Relaxed surfaces of Hf2C2ZrN (P4/nmm)

Miller indices refer to the conventional cell with roughly a = 3.3 Å, c = 13.9 Å. A slab's termination, or an adsorbate's site, needn't be the most stable one. Unless it was free, the lattice is the bulk crystal's, which may come from another functional.

A (001) slab with O added as an adsorbate (C16Hf16N8OZr8), relaxed in r2SCAN with the first 24 atoms held:
49
Lattice="6.5353 0 0 0 6.5353 0 0 0 26.6002" pbc="T T F"
N 2.451 2.451 6.281
N 5.718 2.451 6.281
N 2.451 5.718 6.281
N 5.718 5.718 6.281
Zr 0.817 0.817 6.379
Zr 4.085 0.817 6.379
Zr 0.817 4.085 6.379
Zr 4.085 4.085 6.379
C 0.817 0.817 8.515
C 4.085 0.817 8.515
C 0.817 4.085 8.515
C 4.085 4.085 8.515
Hf 2.451 2.451 8.642
Hf 5.718 2.451 8.642
Hf 2.451 5.718 8.642
Hf 5.718 5.718 8.642
Hf 0.817 0.817 10.917
Hf 4.085 0.817 10.917
C 2.451 2.451 10.881
C 5.718 2.451 10.881
Hf 0.817 4.085 10.917
Hf 4.085 4.085 10.917
C 2.451 5.718 10.881
C 5.718 5.718 10.881
C 0.816 0.817 13.21
C 4.085 0.817 13.21
Hf 2.451 2.45 13.189
Hf 5.718 2.451 13.198
C 0.82 4.085 13.231
C 4.081 4.085 13.231
Hf 2.451 5.719 13.189
Hf 5.718 5.718 13.198
Hf 0.842 0.817 15.491
Hf 4.059 0.817 15.491
C 5.718 2.467 15.548
Hf 0.85 4.085 15.5
Hf 4.051 4.085 15.5
C 5.718 5.703 15.548
C 2.451 2.453 15.619
C 2.451 5.716 15.619
N 0.636 0.817 17.65
N 4.266 0.817 17.65
Zr 5.718 2.43 17.685
Zr 5.718 5.739 17.685
N 0.838 4.085 17.874
N 4.064 4.085 17.874
Zr 2.451 2.356 17.973
Zr 2.451 5.813 17.973
O 2.451 0.817 19.324

A (001) slab with O added as an adsorbate (C16Hf16N8OZr8), relaxed in r2SCAN with the first 24 atoms held:
49
Lattice="6.5353 0 0 0 6.5353 0 0 0 26.6002" pbc="T T F"
N 2.451 2.451 6.281
N 5.718 2.451 6.281
N 2.451 5.718 6.281
N 5.718 5.718 6.281
Zr 0.817 0.817 6.379
Zr 4.085 0.817 6.379
Zr 0.817 4.085 6.379
Zr 4.085 4.085 6.379
C 0.817 0.817 8.515
C 4.085 0.817 8.515
C 0.817 4.085 8.515
C 4.085 4.085 8.515
Hf 2.451 2.451 8.642
Hf 5.718 2.451 8.642
Hf 2.451 5.718 8.642
Hf 5.718 5.718 8.642
Hf 0.817 0.817 10.917
Hf 4.085 0.817 10.917
C 2.451 2.451 10.881
C 5.718 2.451 10.881
Hf 0.817 4.085 10.917
Hf 4.085 4.085 10.917
C 2.451 5.718 10.881
C 5.718 5.718 10.881
C 0.814 0.814 13.222
C 4.088 0.814 13.222
Hf 2.451 2.451 13.194
Hf 5.718 2.451 13.187
C 0.814 4.088 13.222
C 4.088 4.088 13.222
Hf 2.451 5.718 13.187
Hf 5.718 5.718 13.211
Hf 0.842 0.842 15.502
Hf 4.059 0.842 15.502
C 2.451 2.451 15.507
Hf 0.842 4.059 15.502
Hf 4.059 4.059 15.502
C 5.718 2.451 15.61
C 2.451 5.718 15.61
C 5.719 5.719 15.57
Zr 5.719 5.719 17.717
N 0.78 0.78 17.802
N 4.121 0.779 17.8
Zr 5.718 2.451 17.765
N 0.779 4.121 17.8
N 4.122 4.122 17.799
Zr 2.451 5.718 17.765
Zr 2.451 2.451 18.216
O 2.461 2.461 19.995
